Relaxed crystal structures

FeAsS (P21/c), relaxed in PBE:
{"group": "P2_1/c", "cell": {"a": 5.734, "b": 5.664, "c": 5.755, "beta": 111.95}, "sites": [["Fe", "4e", 0.2119, 0.0091, 0.2029], ["As", "4e", 0.3536, 0.632, 0.1281], ["S", "4e", 0.1519, 0.1323, 0.8228]]}

Cs2NiAs2 (Cmcm), relaxed in PBE:
{"group": "Cmcm", "cell": {"a": 7.271, "b": 14.874, "c": 6.189}, "sites": [["Cs", "4c", 0, 0.7928, 0.25], ["Cs", "4c", 0, 0.4084, 0.25], ["Ni", "4a", 0, 0, 0], ["As", "8g", 0.1676, 0.089, 0.25]]}
